Relaxed crystal structures

VNi12Ge3 (P4/mmm), relaxed in r2SCAN:
{"group": "P4/mmm", "cell": {"a": 3.53, "c": 14.098}, "sites": [["V", "1a", 0, 0, 0], ["Ni", "1c", 0.5, 0.5, 0], ["Ni", "1d", 0.5, 0.5, 0.5], ["Ni", "2h", 0.5, 0.5, 0.2482], ["Ni", "4i", 0, 0.5, 0.1217], ["Ni", "4i", 0, 0.5, 0.3743], ["Ge", "1b", 0, 0, 0.5], ["Ge", "2g", 0, 0, 0.2513]]}

VNi12Ge3 (Im-3m), relaxed in r2SCAN:
{"group": "Im-3m", "cell": {"a": 7.056}, "sites": [["V", "2a", 0, 0, 0], ["Ge", "6b", 0, 0.5, 0.5], ["Ni", "24h", 0, 0.2478, 0.2478]]}
